Relaxed surfaces of YInSn2 (Cmmm)

Miller indices refer to the conventional cell with roughly a = 4.3 Å, b = 22.4 Å, c = 4.4 Å. A slab's termination, or an adsorbate's site, needn't be the most stable one. Unless it was free, the lattice is the bulk crystal's, which may come from another functional.

A (010) slab (2 In, 4 Sn and 2 Y atoms), relaxed in r2SCAN:
8
Lattice="4.3044 0 0 0 4.4864 0 0 0 23.4796" pbc="T T F"
Sn 0 0 7.72
In 2.152 2.243 7.81
Y 2.152 0 10.241
Sn 0 2.243 10.596
Sn 2.152 2.243 12.884
Y 0 0 13.238
In 0 2.243 15.67
Sn 2.152 0 15.759

A (131) slab (8 In, 16 Sn and 8 Y atoms), relaxed in r2SCAN with the first 16 atoms held:
32
Lattice="6.2174 0 0 -1.7474 11.9999 0 0 0 25.0524" pbc="T T F"
In -0.129 10.014 10.512
Sn 2.98 10.07 10.536
Sn 4.599 6.658 10.784
Y 1.49 7.198 11.011
Y 0 3.596 11.179
Sn 3.109 4.136 11.407
Sn 4.727 0.724 11.654
In 1.619 0.78 11.678
In 3.109 8.808 13.375
Sn 0 8.864 13.399
Sn 1.619 5.452 13.646
Y 4.727 5.992 13.873
Y 3.237 2.39 14.041
Sn 0.129 2.93 14.269
Sn 0 11.518 14.516
In 3.109 11.574 14.54
Sn -0.192 11.205 7.747
In 2.871 11.3 7.746
Sn 1.448 7.775 7.758
Y 4.524 8.412 8.21
Sn -0.236 5.439 8.363
Y 2.863 4.896 8.456
Sn 1.437 1.911 8.792
In 4.537 2.096 8.805
In 0.19 7.492 16.248
Sn 3.291 7.677 16.26
Y 1.865 4.692 16.597
Sn 4.963 4.149 16.689
Y 0.203 1.176 16.843
Sn 3.28 1.813 17.294
In 0.109 10.288 17.306
Sn 3.172 10.383 17.306

A (151) slab (10 In, 20 Sn and 10 Y atoms), relaxed in r2SCAN with the first 8 atoms held:
40
Lattice="6.2174 0 0 1.2325 13.5125 0 0 0 26.3553" pbc="T T F"
Sn 1.49 2.07 12.734
In 4.599 2.121 12.769
Y 2.98 4.979 12.878
Sn 1.361 8.054 13.14
Sn 6.089 5.458 13.215
Y 4.47 8.534 13.477
In 2.851 11.392 13.586
Sn 5.96 11.442 13.621
Sn 0.712 6.359 7.241
In 3.908 5.795 7.946
Sn 1.392 11.636 7.93
Y 2.829 8.778 7.971
Sn 5.965 9.191 8.004
Y 4.499 12.172 8.475
In 1.741 1.627 8.586
Sn 4.884 1.412 8.795
In 1.357 4.35 9.689
Sn 4.441 3.9 10.185
Y 5.934 6.916 10.415
Sn 2.842 7.312 10.685
Sn 4.416 9.935 10.668
Sn 2.671 13.25 10.943
Y 1.28 10.354 10.971
In 5.801 13.164 11.215
In 1.649 0.349 15.14
Sn 4.779 0.262 15.412
Y 6.17 3.158 15.384
Sn 3.034 3.578 15.687
Sn 4.608 6.2 15.67
Y 1.516 6.597 15.94
Sn 3.009 9.612 16.17
In 6.093 9.163 16.667
Sn 2.566 12.101 17.56
In 5.709 11.885 17.77
Y 2.951 1.341 17.881
Sn 6.058 1.876 18.425
Sn 1.485 4.322 18.352
Y 4.621 4.735 18.384
In 3.542 7.718 18.409
Sn 6.738 7.153 19.115

A (111) slab (8 In, 16 Sn and 8 Y atoms), relaxed in r2SCAN with the first 14 atoms held:
32
Lattice="6.2174 0 0 1.49 11.167 0 0 0 26.5179" pbc="T T F"
Sn 3.109 4.445 10.807
In 3.109 9.465 11.512
Sn 6.217 9.526 11.521
Sn 4.727 1.209 11.921
In 1.619 1.27 11.93
Sn 1.619 6.29 12.635
Y 4.727 6.871 12.716
Y 3.237 3.433 13.802
Sn 6.346 4.013 13.883
In 6.346 9.033 14.588
Sn 3.237 9.094 14.597
Sn 1.747 0.778 14.997
In 4.856 0.838 15.006
Sn 4.856 5.858 15.711
Sn 6.105 4.841 7.596
Y 2.968 4.305 7.799
In 5.897 9.827 8.507
Sn 2.852 9.955 8.546
Sn 1.434 1.685 8.864
In 4.562 1.677 8.865
Sn 4.573 6.715 9.273
Y 1.428 7.254 9.644
Y 6.195 3.892 10.763
Y 1.77 6.411 15.755
Y 6.536 3.049 16.874
Sn 3.392 3.588 17.245
In 3.403 8.626 17.653
Sn 6.53 8.618 17.654
Sn 5.113 0.348 17.972
In 2.068 0.476 18.011
Y 4.997 5.998 18.719
Sn 1.86 5.462 18.922
